Relaxed structures from a DFT study of the midpoint of the slip by 1/6[11-2] on (111) in a random fcc Al0.833Zn0.167 alloy

They can include metastable forms and reference structures, such as a clean host or a free molecule. Learned potentials proposed many of the starting structures, and made any amorphous part.

The alloy (Al60Zn12), relaxed in r2SCAN with the slip held at 50% of its length:
72
Lattice="8.4429 -4.8745 0 0 9.749 0 -0.7036 0.4062 13.8732" pbc="T T T"
Al 4.928 -1.237 1.311
Al 7.764 -1.2 1.261
Al 0.704 1.222 1.288
Al 3.517 1.204 1.315
Al 6.31 1.242 1.299
Al 2.182 3.677 1.298
Zn 4.922 3.677 1.349
Al 7.718 3.657 1.278
Al 0.706 6.089 1.263
Zn 3.517 6.073 1.31
Al 6.306 6.096 1.295
Al 2.114 8.497 1.278
Al 7.715 -2.84 3.59
Al 3.52 -0.43 3.604
Al 6.334 -0.411 3.596
Al 2.111 2.035 3.596
Al 4.919 2.039 3.603
Al 7.751 2.028 3.596
Al 0.722 4.475 3.583
Zn 3.53 4.484 3.611
Al 6.315 4.476 3.597
Al 2.143 6.886 3.589
Zn 4.922 6.903 3.606
Al 0.698 9.334 3.586
Al 7.733 -4.464 5.9
Zn 6.321 -2.028 5.893
Al 2.119 0.391 5.894
Al 4.926 0.388 5.895
Al 7.741 0.399 5.894
Al 0.692 2.843 5.891
Al 3.522 2.851 5.894
Al 6.33 2.851 5.898
Al 2.113 5.29 5.894
Al 4.917 5.315 5.88
Al 0.709 7.713 5.9
Zn 3.523 7.713 5.889
Al 6.331 -3.653 8.193
Al 4.917 -1.228 8.182
Al 7.734 -1.207 8.192
Al 0.706 1.215 8.198
Al 3.526 1.214 8.207
Al 6.343 1.226 8.188
Al 2.11 3.664 8.195
Al 4.928 3.66 8.192
Zn 7.742 3.652 8.189
Zn 0.707 6.096 8.186
Al 3.508 6.093 8.189
Al 2.104 8.521 8.198
Al 7.738 -2.835 10.495
Al 0.711 -0.405 10.484
Zn 3.522 -0.411 10.495
Al 6.314 -0.393 10.491
Al 2.132 2.029 10.509
Zn 4.919 2.024 10.484
Al 7.737 2.03 10.456
Al 0.702 4.481 10.49
Al 3.521 4.46 10.511
Al 6.327 4.459 10.483
Al 2.116 6.906 10.492
Al 4.913 6.911 10.5
Al 6.322 -2.036 12.791
Al 2.116 0.409 12.797
Al 4.925 0.407 12.794
Zn 7.749 0.407 12.753
Al 6.347 2.815 12.761
Al 0.701 2.878 12.805
Al 3.527 2.871 12.846
Zn 2.097 5.295 12.79
Al 4.921 5.255 12.815
Al 7.736 5.276 12.782
Al 0.69 7.707 12.76
Al 3.498 7.696 12.826

The alloy (Al60Zn12), relaxed in r2SCAN with the slip held at 50% of its length:
72
Lattice="8.4429 -4.8745 0 0 9.749 0 0 -0.8124 13.8748" pbc="T T T"
Al 6.997 -4.081 1.248
Al 2.83 -1.641 1.209
Al 5.618 -1.623 1.193
Al 8.437 -1.619 1.21
Al 1.41 0.82 1.222
Al 4.23 0.813 1.193
Al 7.027 0.821 1.192
Zn 5.615 3.247 1.191
Al 8.441 3.241 1.204
Al 2.86 3.277 1.238
Al 1.424 5.674 1.175
Zn 4.239 5.696 1.189
Al 6.995 3.27 3.548
Al 2.856 5.671 3.544
Al 8.427 -4.06 3.602
Al 4.23 -1.641 3.595
Al 7.027 -1.647 3.583
Al 2.833 0.823 3.585
Al 5.626 0.807 3.588
Zn 4.242 3.248 3.604
Al 1.42 3.251 3.586
Al 0.004 5.69 3.563
Zn 5.615 5.694 3.609
Al 1.406 8.125 3.577
Zn 7.024 -3.245 5.899
Al 2.824 -0.825 5.889
Al 5.629 -0.822 5.895
Al 8.438 -0.82 5.879
Al 1.403 1.618 5.885
Al 4.229 1.633 5.892
Al 7.033 1.635 5.88
Al 2.817 4.072 5.879
Al 5.62 4.094 5.863
Al 8.432 4.057 5.881
Al 1.414 6.49 5.878
Zn 4.224 6.501 5.884
Al 5.62 -2.444 8.177
Al 8.441 -2.424 8.181
Al 1.403 -0.012 8.183
Al 4.23 -0.005 8.199
Al 7.052 0.015 8.181
Al 2.814 2.446 8.181
Al 5.635 2.443 8.181
Zn 1.411 4.879 8.178
Al 4.212 4.876 8.172
Al 7.034 4.874 8.175
Zn 0.001 7.302 8.178
Al 2.804 7.304 8.187
Al 8.441 -4.054 10.487
Zn 4.218 -1.626 10.478
Al 7.022 -1.613 10.481
Al 2.826 0.806 10.485
Zn 5.63 0.815 10.474
Al 4.227 3.244 10.491
Al 7.033 3.243 10.482
Al 1.407 3.26 10.485
Al 0.001 5.687 10.467
Al 2.818 5.683 10.478
Al 5.622 5.694 10.479
Al 1.408 8.119 10.483
Al 7.037 -3.243 12.786
Al 2.812 -0.818 12.781
Al 5.627 -0.812 12.755
Al 1.418 1.648 12.796
Al 4.224 1.63 12.781
Al 7.03 1.617 12.771
Zn 0.004 4.066 12.766
Zn 2.815 4.056 12.771
Al 5.612 4.061 12.801
Al 8.433 4.062 12.794
Al 1.402 6.476 12.775
Al 4.213 6.488 12.771

The alloy (Al60Zn12), relaxed in r2SCAN with the slip held at 50% of its length:
72
Lattice="8.4429 -4.8745 0 0 9.749 0 0.7036 0.4062 13.8688" pbc="T T T"
Al 5.623 -1.643 1.214
Al 8.448 -1.626 1.208
Al 1.402 0.823 1.215
Al 4.229 0.812 1.202
Al 7.04 0.808 1.187
Al 2.85 3.267 1.191
Zn 5.624 3.262 1.183
Al 8.428 3.251 1.2
Al 1.424 5.677 1.162
Zn 4.227 5.685 1.165
Al 7.015 5.686 1.207
Al 2.818 8.122 1.195
Zn 4.225 4.08 3.442
Al 2.838 6.486 3.448
Al 4.241 -0.833 3.531
Al 7.06 -0.825 3.518
Al 2.821 1.64 3.514
Al 5.635 1.622 3.475
Al 8.458 1.616 3.482
Al 1.446 4.07 3.484
Al 6.992 4.062 3.495
Zn 5.598 6.488 3.482
Al 1.399 8.94 3.51
Al 8.411 -3.242 3.554
Al 4.918 2.867 5.822
Al 3.515 5.273 5.826
Zn 4.94 -2.039 5.88
Zn 7.734 -2.01 5.923
Al 0.707 0.392 5.905
Al 3.521 0.401 5.881
Al 6.319 0.396 5.867
Al 2.075 2.834 5.884
Al 7.742 2.849 5.861
Al 0.697 5.267 5.863
Al 6.347 5.337 5.853
Al 2.129 7.695 5.861
Al 7.737 -3.655 8.179
Al 3.511 -1.229 8.17
Al 6.322 -1.221 8.17
Al 2.11 1.212 8.18
Al 4.935 1.223 8.175
Al 7.755 1.23 8.168
Al 0.701 3.673 8.185
Al 3.514 3.664 8.156
Al 6.336 3.66 8.155
Zn 2.114 6.091 8.167
Al 4.909 6.091 8.153
Zn 0.711 8.513 8.178
Al 6.323 -2.834 10.466
Al 2.116 -0.414 10.469
Zn 4.925 -0.402 10.468
Al 7.725 -0.391 10.47
Al 0.703 2.038 10.472
Al 3.533 2.026 10.467
Zn 6.333 2.031 10.465
Al 2.112 4.479 10.476
Al 4.925 4.464 10.474
Al 7.732 4.457 10.464
Al 0.701 6.9 10.459
Al 3.523 6.904 10.466
Al 4.919 -2.038 12.767
Al 7.741 -2.022 12.772
Al 0.699 0.404 12.769
Al 3.516 0.404 12.768
Al 6.326 0.405 12.759
Al 4.93 2.849 12.766
Al 7.734 2.835 12.764
Al 2.119 2.862 12.773
Zn 0.706 5.276 12.762
Zn 3.517 5.278 12.758
Al 6.318 5.281 12.778
Al 2.103 7.695 12.762

The alloy (Al60Zn12), relaxed in r2SCAN with the slip held at 50% of its length:
72
Lattice="8.4429 -4.8745 0 0 9.749 0 -0.7036 0.4062 13.8662" pbc="T T T"
Al 5.619 -1.641 1.195
Al 1.407 0.817 1.191
Al 4.233 0.82 1.185
Al 7.038 0.816 1.185
Al 0.001 3.248 1.184
Al 2.849 3.271 1.189
Zn 5.631 3.26 1.187
Al 1.421 5.679 1.166
Zn 4.223 5.681 1.173
Al 7.013 5.679 1.188
Al -0.01 8.124 1.192
Al 2.817 8.118 1.187
Zn 5.629 -3.249 3.45
Zn 4.23 4.069 3.445
Al 4.228 -0.824 3.492
Al 7.039 -0.816 3.492
Al -0.019 1.615 3.495
Al 2.815 1.623 3.495
Al 5.626 1.639 3.483
Al 1.414 4.064 3.475
Al 7.018 4.069 3.485
Al 0.01 6.502 3.497
Al 2.847 6.482 3.458
Al 1.403 8.931 3.504
Zn 4.248 -2.442 5.73
Al 2.826 4.858 5.737
Al 5.593 4.921 5.72
Zn 7.024 -2.444 5.751
Al 2.825 -0.026 5.82
Al 5.646 -0.008 5.785
Al 1.381 2.43 5.797
Al 4.217 2.437 5.776
Al 7.02 2.476 5.803
Al 0.006 4.898 5.808
Al 1.438 7.291 5.806
Al -0.023 9.745 5.841
Al 4.884 -1.228 8.136
Al 7.726 -1.235 8.132
Al 2.11 3.681 8.141
Al 4.951 3.667 8.124
Al 3.508 6.106 8.098
Al 6.358 6.076 8.115
Al 0.728 1.219 8.192
Al 3.537 1.227 8.183
Al 6.349 1.215 8.154
Zn 7.736 3.641 8.198
Zn 0.697 6.101 8.185
Al 2.074 8.532 8.198
Al 6.315 -0.399 10.447
Al 3.524 4.469 10.446
Al 4.919 6.908 10.436
Al 7.735 -2.839 10.452
Zn 3.523 -0.404 10.477
Al 2.131 2.034 10.462
Zn 4.928 2.038 10.46
Al 7.731 2.027 10.455
Al 0.697 4.477 10.453
Al 6.324 4.464 10.452
Al 2.12 6.897 10.462
Al 0.705 9.337 10.475
Al 4.93 0.407 12.744
Zn 7.737 0.405 12.749
Al 0.695 7.693 12.749
Al 6.332 -2.027 12.752
Al 2.115 0.404 12.756
Al 6.326 2.841 12.752
Al 0.712 2.863 12.756
Al 3.526 2.856 12.755
Zn 2.105 5.276 12.752
Al 4.904 5.28 12.77
Al 7.732 5.278 12.754
Al 3.515 7.702 12.756

The alloy (Al60Zn12), relaxed in r2SCAN with the slip held at 50% of its length:
72
Lattice="8.4429 -4.8745 0 0 9.749 0 0 -0.8124 13.8706" pbc="T T T"
Al 7.01 -4.069 1.169
Al 2.821 -1.636 1.171
Al 5.616 -1.646 1.184
Al 1.405 0.82 1.172
Al 4.229 0.815 1.167
Al 7.033 0.816 1.165
Al 8.433 3.249 1.168
Al 0 3.255 1.172
Al 2.852 3.275 1.18
Zn 5.625 3.255 1.173
Al 1.429 5.685 1.156
Zn 4.231 5.68 1.178
Al 8.418 -3.251 3.475
Zn 5.631 -3.249 3.459
Al 1.406 -0.815 3.472
Al 4.228 -0.824 3.484
Al 7.029 -0.818 3.478
Al 2.815 1.63 3.475
Al 5.621 1.633 3.465
Al 1.417 4.064 3.471
Zn 4.231 4.075 3.457
Al 7.016 4.065 3.459
Al 0.013 6.492 3.472
Al 2.855 6.479 3.463
Al 5.625 4.907 5.72
Al 8.436 -4.869 5.769
Zn 4.231 -2.442 5.75
Zn 7.03 -2.431 5.767
Al 2.825 -0.01 5.785
Al 5.629 -0.014 5.787
Al 8.435 -0.005 5.786
Al 1.393 2.434 5.781
Al 4.221 2.444 5.755
Al 7.033 2.438 5.762
Al 2.811 4.875 5.755
Al 1.418 7.311 5.774
Al 5.627 3.271 8.026
Zn 1.403 5.711 8.04
Al 4.218 5.673 8.019
Zn 0.006 8.117 8.038
Al 7.046 -4.065 8.062
Al 5.617 -1.656 8.07
Al 2.828 -1.645 8.094
Al 8.441 -1.606 8.1
Al 1.405 0.791 8.093
Al 4.235 0.825 8.086
Al 7.026 0.828 8.102
Al 2.802 3.259 8.078
Al 4.234 3.24 10.437
Al 7.035 3.238 10.399
Al 0.022 5.661 10.436
Al 2.818 5.694 10.398
Al 5.613 5.702 10.422
Al 1.386 8.14 10.431
Al 8.426 -4.037 10.464
Zn 4.222 -1.622 10.463
Al 7.019 -1.604 10.456
Al 2.825 0.799 10.453
Zn 5.63 0.803 10.469
Al 1.42 3.244 10.488
Al 7.029 -3.241 12.747
Al 2.813 -0.82 12.741
Al 5.625 -0.817 12.742
Al 4.228 1.635 12.746
Al 7.033 1.621 12.733
Al 5.613 4.06 12.748
Al 8.43 4.059 12.732
Al 1.407 6.477 12.729
Al 4.211 6.478 12.742
Al 1.416 1.645 12.759
Zn 0.003 4.067 12.763
Zn 2.821 4.065 12.757

The alloy (Al60Zn12), relaxed in r2SCAN with the slip held at 50% of its length:
72
Lattice="8.4429 -4.8745 0 0 9.749 0 0.7036 0.4062 13.8713" pbc="T T T"
Al 1.411 0.82 1.15
Al 4.231 0.81 1.143
Al 5.616 -1.65 1.152
Al 8.444 -1.626 1.154
Al 7.035 0.811 1.164
Al 2.858 3.273 1.161
Zn 5.614 3.268 1.178
Al 8.428 3.254 1.174
Al 1.427 5.677 1.164
Zn 4.233 5.691 1.174
Al 7.01 5.687 1.152
Al 2.822 8.108 1.154
Al 5.62 1.635 3.45
Al 8.419 -3.252 3.46
Al 4.233 -0.829 3.46
Al 7.032 -0.824 3.456
Al 2.82 1.628 3.456
Al 8.45 1.622 3.461
Al 1.425 4.063 3.456
Zn 4.228 4.078 3.461
Al 7.005 4.073 3.453
Al 2.854 6.482 3.457
Zn 5.631 6.498 3.46
Al 1.405 8.932 3.455
Al 5.618 4.908 5.737
Zn 4.225 7.309 5.743
Zn 7.026 -2.437 5.752
Al 2.826 -0.016 5.758
Al 5.632 -0.006 5.755
Al 8.442 -0.007 5.758
Al 1.398 2.429 5.76
Al 4.226 2.449 5.756
Al 7.032 2.447 5.761
Al 2.813 4.882 5.761
Al 8.437 4.871 5.761
Al 1.412 7.306 5.761
Al 5.623 -1.632 8.014
Al 8.44 -1.612 8.046
Al 4.21 5.69 8.049
Al 7.042 5.679 8.043
Al 1.406 0.794 8.059
Al 4.229 0.808 8.058
Al 7.058 0.831 8.058
Zn 8.443 3.236 8.065
Al 2.808 3.261 8.063
Al 5.629 3.256 8.065
Zn 1.408 5.703 8.058
Al 2.803 8.113 8.058
Al 8.448 -3.249 10.344
Zn 4.221 -0.809 10.318
Al 6.995 -0.812 10.32
Zn 5.616 1.612 10.329
Al 5.649 6.507 10.321
Al 2.833 1.631 10.358
Al 8.443 1.613 10.401
Al 7.033 4.044 10.374
Al 1.38 4.081 10.358
Al 4.211 4.084 10.386
Al 2.841 6.509 10.382
Al 1.422 8.923 10.379
Al 4.903 -2.041 12.687
Al 7.741 -2.015 12.703
Al 0.695 0.414 12.732
Al 3.51 0.37 12.711
Al 6.357 0.417 12.705
Al 4.94 2.826 12.707
Al 2.135 2.864 12.725
Al 6.292 5.287 12.737
Al 7.737 2.862 12.773
Zn 0.719 5.274 12.764
Zn 3.518 5.292 12.764
Al 2.082 7.68 12.758

The alloy (Al60Zn12), relaxed in r2SCAN with the slip held at 50% of its length:
72
Lattice="8.4421 -4.874 0 0 9.7481 0 -0.7035 0.4062 13.8674" pbc="T T T"
Al 6.354 1.22 1.246
Al 6.343 -3.65 1.33
Al 4.941 -1.209 1.281
Zn 7.748 -1.212 1.324
Al 0.678 1.222 1.303
Al 3.497 1.227 1.268
Al 7.723 3.645 1.282
Zn 2.084 3.652 1.33
Al 4.897 3.657 1.311
Al 0.736 6.076 1.288
Al 3.544 6.094 1.334
Al 2.095 8.519 1.257
Zn 7.749 -2.857 3.615
Al 4.938 -2.842 3.609
Al 3.506 -0.403 3.577
Al 6.341 -0.408 3.581
Al 2.092 2.012 3.595
Al 4.933 2.027 3.59
Al 7.744 2.048 3.597
Al 0.692 4.454 3.591
Al 3.507 4.464 3.605
Al 6.348 4.47 3.604
Al 2.097 6.921 3.602
Zn 0.698 9.339 3.602
Al 6.344 -2.038 5.892
Al 2.094 0.388 5.892
Al 4.926 0.407 5.887
Al 7.738 0.42 5.895
Al 0.701 2.834 5.896
Al 3.521 2.839 5.89
Zn 6.343 2.844 5.895
Al 2.102 5.285 5.896
Al 4.942 5.273 5.899
Al 7.751 5.266 5.896
Zn 0.691 7.719 5.897
Al 3.511 7.72 5.895
Zn 6.352 -3.66 8.187
Al 4.928 -1.227 8.19
Al 7.74 -1.25 8.203
Zn 0.686 1.214 8.188
Al 3.502 1.214 8.188
Al 6.337 1.221 8.19
Al 2.106 3.65 8.195
Al 4.94 3.665 8.19
Al 7.743 3.669 8.181
Al 0.705 6.092 8.198
Al 3.532 6.093 8.2
Al 2.086 8.536 8.197
Zn 7.74 -2.85 10.482
Al 4.95 -2.844 10.498
Zn 0.687 -0.394 10.462
Al 3.508 -0.411 10.48
Al 6.34 -0.413 10.497
Al 2.078 2.018 10.475
Al 4.932 2.043 10.478
Al 7.747 2.055 10.493
Al 0.698 4.463 10.51
Al 3.514 4.475 10.5
Al 6.348 4.489 10.479
Al 2.103 6.915 10.507
Al 7.76 -4.471 12.77
Al 6.349 -2.022 12.833
Al 2.095 0.398 12.753
Al 4.897 0.41 12.757
Al 7.705 0.431 12.806
Al 3.547 2.843 12.77
Al 0.723 2.851 12.805
Zn 6.358 2.857 12.754
Al 2.092 5.286 12.843
Al 4.945 5.276 12.813
Zn 0.693 7.718 12.764
Al 3.503 7.709 12.804

The alloy (Al60Zn12), relaxed in r2SCAN with the slip held at 50% of its length:
72
Lattice="8.4421 -4.874 0 0 9.7481 0 0 -0.8123 13.8573" pbc="T T T"
Zn 8.427 -1.619 1.139
Zn 2.816 3.255 1.147
Al 7.063 -4.054 1.249
Al 5.611 -1.62 1.209
Al 4.198 0.837 1.235
Al 7.049 0.803 1.226
Al 1.387 0.859 1.237
Al 5.664 3.249 1.191
Al 1.406 5.636 1.22
Al 4.213 5.673 1.234
Al 0.027 8.098 1.214
Al 2.777 -1.624 1.253
Al 7.074 -1.634 3.539
Al 1.399 3.237 3.489
Al 4.192 3.24 3.53
Al 4.234 -1.629 3.598
Zn 0.01 0.788 3.628
Al 2.789 0.764 3.607
Al 5.646 0.811 3.596
Al 7.044 3.265 3.581
Al 0.012 5.731 3.613
Al 2.787 5.72 3.607
Al 5.629 5.679 3.596
Zn 1.386 8.126 3.63
Al 7.048 -3.256 5.886
Al 2.795 -0.828 5.899
Al 5.643 -0.813 5.875
Al 1.401 1.628 5.883
Al 4.221 1.622 5.873
Zn 7.049 1.631 5.898
Al 5.638 4.047 5.876
Al 0.008 4.069 5.861
Al 2.802 4.056 5.852
Zn 1.396 6.503 5.911
Al 4.216 6.496 5.891
Al 0.004 8.93 5.904
Al 5.63 -2.443 8.179
Zn 1.392 -0.004 8.184
Al 4.213 -0.002 8.176
Al 7.047 0.002 8.174
Al 0.001 2.405 8.189
Al 2.809 2.427 8.175
Al 5.647 2.446 8.176
Al 1.405 4.869 8.171
Al 4.226 4.871 8.175
Zn 7.048 4.868 8.181
Al 0.007 7.325 8.184
Al 2.791 7.325 8.193
Al 4.215 -1.621 10.486
Al 7.043 -1.626 10.481
Zn 0.001 0.798 10.466
Al 2.781 0.793 10.467
Al 5.639 0.822 10.478
Al 1.4 3.245 10.478
Al 4.217 3.249 10.478
Al 7.053 3.266 10.475
Al 0.01 5.714 10.475
Al 2.803 5.706 10.478
Al 5.644 5.686 10.469
Zn 1.397 8.135 10.472
Al 7.045 -3.259 12.765
Al 2.794 -0.824 12.784
Al 5.628 -0.792 12.783
Al 1.398 1.622 12.758
Al 4.217 1.625 12.768
Zn 7.057 1.632 12.762
Al 0 4.09 12.766
Al 2.809 4.078 12.768
Al 5.648 4.063 12.783
Zn 1.404 6.504 12.768
Al 4.213 6.501 12.787
Al 0.012 8.919 12.765

The alloy (Al60Zn12), relaxed in r2SCAN with the slip held at 50% of its length:
72
Lattice="8.4421 -4.874 0 0 9.7481 0 0.7035 0.4062 13.8721" pbc="T T T"
Al 5.628 -1.626 1.192
Zn 8.451 -1.624 1.174
Al 1.402 0.827 1.193
Al 4.204 0.825 1.191
Al 7.038 0.816 1.181
Zn 2.805 3.245 1.189
Al 8.444 3.243 1.18
Al 5.637 3.256 1.193
Al 1.405 5.664 1.206
Al 4.218 5.677 1.209
Al 7.047 5.691 1.2
Al 2.802 8.119 1.19
Zn 8.448 -3.252 3.436
Al 4.221 -0.808 3.483
Al 7.042 -0.812 3.462
Al 2.784 1.605 3.51
Al 5.613 1.63 3.476
Al 8.425 1.644 3.51
Al 1.394 4.042 3.498
Al 4.214 4.056 3.502
Al 7.077 4.071 3.533
Al 2.8 6.511 3.53
Al 5.649 6.492 3.513
Zn 1.42 8.918 3.451
Al 7.75 -2.058 5.82
Al 0.698 0.386 5.794
Al 6.349 0.413 5.85
Al 4.902 -2.027 5.865
Al 3.51 0.402 5.885
Al 2.121 2.83 5.892
Al 4.94 2.837 5.873
Zn 7.749 2.847 5.904
Al 0.714 5.289 5.872
Al 3.513 5.278 5.888
Al 6.325 5.269 5.9
Zn 2.093 7.743 5.872
Al 6.342 -1.226 8.148
Zn 7.763 -3.665 8.16
Al 3.498 -1.199 8.183
Zn 2.083 1.204 8.18
Al 4.919 1.215 8.169
Al 7.747 1.221 8.172
Al 0.702 3.615 8.175
Al 3.513 3.639 8.175
Al 6.344 3.659 8.182
Al 2.107 6.098 8.172
Al 4.93 6.099 8.181
Al 0.71 8.555 8.153
Al 6.354 -2.843 10.459
Zn 2.099 -0.396 10.47
Al 4.926 -0.404 10.463
Al 7.749 -0.411 10.467
Zn 0.706 2.019 10.472
Al 3.484 2.01 10.459
Al 6.34 2.04 10.477
Al 2.101 4.46 10.468
Al 4.915 4.468 10.472
Al 7.756 4.485 10.46
Al 0.71 6.938 10.474
Al 3.504 6.926 10.48
Al 4.928 -2.035 12.768
Al 7.756 -2.034 12.77
Al 0.713 0.395 12.751
Al 3.504 0.392 12.758
Al 6.334 0.417 12.769
Al 2.108 2.849 12.773
Al 4.917 2.843 12.77
Zn 7.745 2.857 12.761
Al 0.706 5.311 12.769
Al 3.511 5.291 12.776
Al 6.344 5.273 12.769
Zn 2.101 7.725 12.77

The alloy (Al60Zn12), relaxed in r2SCAN with the slip held at 50% of its length:
72
Lattice="8.4421 -4.874 0 0 9.7481 0 -0.7035 0.4062 13.8702" pbc="T T T"
Al 7.048 -4.047 1.185
Al 5.629 -1.626 1.177
Al 1.394 0.832 1.192
Al 4.206 0.822 1.183
Al 7.041 0.808 1.181
Zn 0.007 3.25 1.179
Zn 2.808 3.247 1.186
Al 5.637 3.25 1.182
Al 1.407 5.662 1.183
Al 4.223 5.676 1.187
Al 0.002 8.117 1.169
Al 2.795 8.122 1.178
Zn 1.389 8.943 3.449
Al 4.214 -0.814 3.462
Al 7.049 -0.83 3.474
Zn -0.003 1.618 3.481
Al 2.797 1.619 3.484
Al 5.64 1.631 3.487
Al 1.402 4.036 3.482
Al 4.22 4.063 3.494
Al 7.051 4.076 3.485
Al 0.008 6.511 3.483
Al 2.801 6.502 3.477
Al 5.634 6.489 3.492
Al 2.817 -0.013 5.733
Zn 1.399 7.31 5.734
Al 7.018 -2.452 5.803
Al 0.041 -0.013 5.784
Al 5.622 -0.005 5.761
Al 1.393 2.423 5.812
Al 4.235 2.445 5.795
Zn 7.064 2.445 5.759
Al -0.015 4.884 5.786
Al 2.801 4.883 5.799
Al 5.656 4.87 5.833
Al 4.19 7.307 5.767
Al 4.934 -1.233 8.132
Al 3.494 1.205 8.135
Al 6.347 1.226 8.119
Al 7.714 3.673 8.147
Al 0.727 6.101 8.138
Al 2.077 8.533 8.102
Zn 6.354 -3.651 8.204
Al 7.755 -1.252 8.169
Zn 0.673 1.205 8.185
Al 2.112 3.652 8.171
Al 4.918 3.66 8.193
Al 3.554 6.096 8.17
Al 3.507 -0.409 10.437
Al 6.337 -0.404 10.443
Zn 7.746 -2.853 10.478
Al 4.945 -2.838 10.459
Zn 0.7 -0.403 10.456
Al 2.079 2.012 10.452
Al 4.927 2.031 10.457
Al 7.747 2.059 10.453
Al 0.695 4.468 10.458
Al 3.51 4.472 10.47
Al 6.351 4.482 10.465
Al 2.101 6.929 10.454
Al 2.097 0.392 12.748
Al 4.922 0.415 12.748
Al 7.753 5.267 12.741
Al 3.516 -2.03 12.754
Al 6.348 -2.028 12.754
Al 7.735 0.433 12.752
Al 3.511 2.843 12.755
Al 0.7 2.85 12.768
Zn 6.343 2.851 12.752
Al 2.103 5.293 12.758
Al 4.941 5.278 12.756
Zn 0.697 7.722 12.761

The alloy (Al60Zn12), relaxed in r2SCAN with the slip held at 50% of its length:
72
Lattice="8.4421 -4.874 0 0 9.7481 0 0 -0.8123 13.865" pbc="T T T"
Al 7.049 -4.046 1.176
Al 2.8 -1.623 1.173
Al 5.63 -1.624 1.167
Al 1.396 0.83 1.184
Al 4.207 0.822 1.172
Al 7.043 0.811 1.175
Zn 0.003 3.244 1.172
Zn 2.803 3.24 1.171
Al 5.634 3.25 1.165
Al 1.407 5.664 1.174
Al 4.219 5.677 1.171
Al 0.007 8.121 1.171
Al 5.633 -3.254 3.476
Zn 1.401 -0.81 3.467
Al 4.216 -0.81 3.473
Al 7.048 -0.822 3.461
Zn 0.004 1.611 3.47
Al 2.797 1.609 3.476
Al 5.639 1.627 3.478
Al 1.397 4.044 3.454
Al 4.211 4.057 3.463
Al 7.049 4.07 3.468
Al 0.006 6.517 3.476
Al 2.801 6.509 3.477
Al 1.399 2.427 5.75
Al 4.213 -2.432 5.783
Al 7.046 -2.448 5.755
Al 0.01 -0.022 5.76
Al 2.798 -0.017 5.772
Al 5.638 0.004 5.775
Al 4.224 2.437 5.772
Zn 7.05 2.444 5.767
Al 0 4.887 5.762
Al 2.802 4.874 5.763
Al 5.643 4.867 5.775
Zn 1.399 7.315 5.762
Zn 7.068 -4.066 8.04
Zn 1.383 0.812 8.03
Al 2.78 -1.611 8.102
Al 5.638 -1.64 8.076
Al 8.441 -1.649 8.053
Al 4.219 0.812 8.071
Al 7.046 0.82 8.083
Al 2.799 3.229 8.062
Al 5.655 3.27 8.073
Al 1.401 5.676 8.064
Al 4.212 5.686 8.069
Al 0.016 8.13 8.079
Al 4.227 -1.627 10.444
Al 7.057 -1.611 10.444
Zn 0.002 0.81 10.411
Al 2.764 0.794 10.405
Al 4.208 3.246 10.43
Al 1.394 3.256 10.442
Al 5.663 5.686 10.403
Al 5.634 0.818 10.457
Al 7.051 3.244 10.455
Al 0.015 5.718 10.469
Al 2.798 5.709 10.45
Zn 1.389 8.124 10.477
Al 7.053 -3.248 12.731
Al 2.796 -0.821 12.734
Al 5.63 -0.801 12.74
Al 1.397 1.633 12.743
Al 4.205 1.622 12.734
Al 0.002 4.087 12.749
Al 2.809 4.067 12.739
Al 5.644 4.056 12.733
Al 4.226 6.494 12.732
Al 0.009 8.933 12.735
Zn 7.049 1.633 12.763
Zn 1.404 6.505 12.766

The alloy (Al60Zn12), relaxed in r2SCAN with the slip held at 50% of its length:
72
Lattice="8.4421 -4.874 0 0 9.7481 0 0.7035 0.4062 13.8668" pbc="T T T"
Al 5.638 -1.624 1.138
Al 8.447 3.253 1.138
Al 7.053 5.697 1.141
Zn 8.442 -1.631 1.17
Al 1.39 0.818 1.176
Al 4.214 0.818 1.164
Al 7.043 0.81 1.163
Zn 2.804 3.242 1.186
Al 5.632 3.249 1.168
Al 1.402 5.672 1.164
Al 4.217 5.683 1.166
Al 2.801 8.126 1.166
Al 1.395 4.044 3.449
Zn 8.447 -3.265 3.463
Al 4.22 -0.813 3.451
Al 7.048 -0.825 3.451
Al 2.795 1.606 3.46
Al 5.639 1.629 3.467
Al 8.447 1.648 3.468
Al 4.21 4.061 3.458
Al 7.051 4.075 3.452
Al 2.798 6.51 3.469
Al 5.638 6.491 3.454
Zn 1.399 8.936 3.463
Al 2.798 -0.019 5.749
Al 7.047 -2.451 5.753
Al 5.631 0.001 5.757
Al 8.443 0.018 5.759
Al 1.407 2.431 5.753
Al 4.224 2.439 5.761
Zn 7.042 2.448 5.751
Al 2.806 4.876 5.763
Al 5.643 4.863 5.761
Al 8.452 4.86 5.753
Zn 1.395 7.313 5.758
Al 4.217 7.305 5.758
Al 5.629 -1.633 8.049
Zn 1.4 0.806 8.028
Al 4.204 0.814 8.049
Al 7.036 0.823 8.044
Al 8.445 3.261 8.045
Zn 7.053 5.67 8.043
Al 8.446 -1.654 8.054
Al 2.813 3.24 8.067
Al 5.647 3.265 8.061
Al 1.404 5.683 8.07
Al 4.229 5.685 8.071
Al 2.796 8.13 8.054
Zn 8.442 -3.264 10.283
Al 4.219 -0.803 10.342
Al 7.035 -0.799 10.331
Al 5.607 1.638 10.339
Zn 1.415 8.928 10.301
Al 2.761 1.603 10.365
Al 8.429 1.652 10.368
Al 1.396 4.051 10.381
Al 4.225 4.065 10.378
Al 7.082 4.076 10.391
Al 2.808 6.521 10.39
Al 5.667 6.498 10.353
Al 0.699 0.388 12.631
Al 4.91 -2.026 12.714
Al 7.759 -2.046 12.679
Al 3.517 0.405 12.738
Al 6.35 0.422 12.713
Al 4.932 2.84 12.745
Al 0.714 5.303 12.736
Al 6.316 5.27 12.745
Zn 2.094 7.749 12.728
Al 2.125 2.847 12.773
Zn 7.742 2.851 12.762
Al 3.509 5.283 12.753
